Relaxed crystal structures

Nd5AgTe4 (Immm), relaxed in r2SCAN:
{"group": "Immm", "cell": {"a": 4.403, "b": 6.357, "c": 22.577}, "sites": [["Ag", "2a", 0, 0, 0], ["Nd", "2d", 0.5, 0, 0.5], ["Nd", "4j", 0.5, 0, 0.0934], ["Nd", "4j", 0.5, 0, 0.2997], ["Te", "4i", 0, 0, 0.1972], ["Te", "4i", 0, 0, 0.3991]]}

Nd5AgTe4 (I4/m), relaxed in r2SCAN:
{"group": "I4/m", "cell": {"a": 9.967, "c": 6.357}, "sites": [["Ag", "2a", 0, 0, 0], ["Nd", "2b", 0, 0, 0.5], ["Nd", "8h", 0.0997, 0.2904, 0], ["Te", "8h", 0.4053, 0.1967, 0]]}

Cu2ZnSnTe2Se2 (C2), relaxed in r2SCANh:
{"group": "C2", "cell": {"a": 13.195, "b": 5.902, "c": 5.887, "beta": 116.22}, "sites": [["Cu", "4c", 0.25, 0, 0.2768], ["Zn", "2a", 0, 0.5193, 0], ["Sn", "2b", 0, 0.9803, 0.5], ["Te", "4c", 0.1374, 0.258, 0.8949], ["Se", "4c", 0.1313, 0.7413, 0.3724]]}
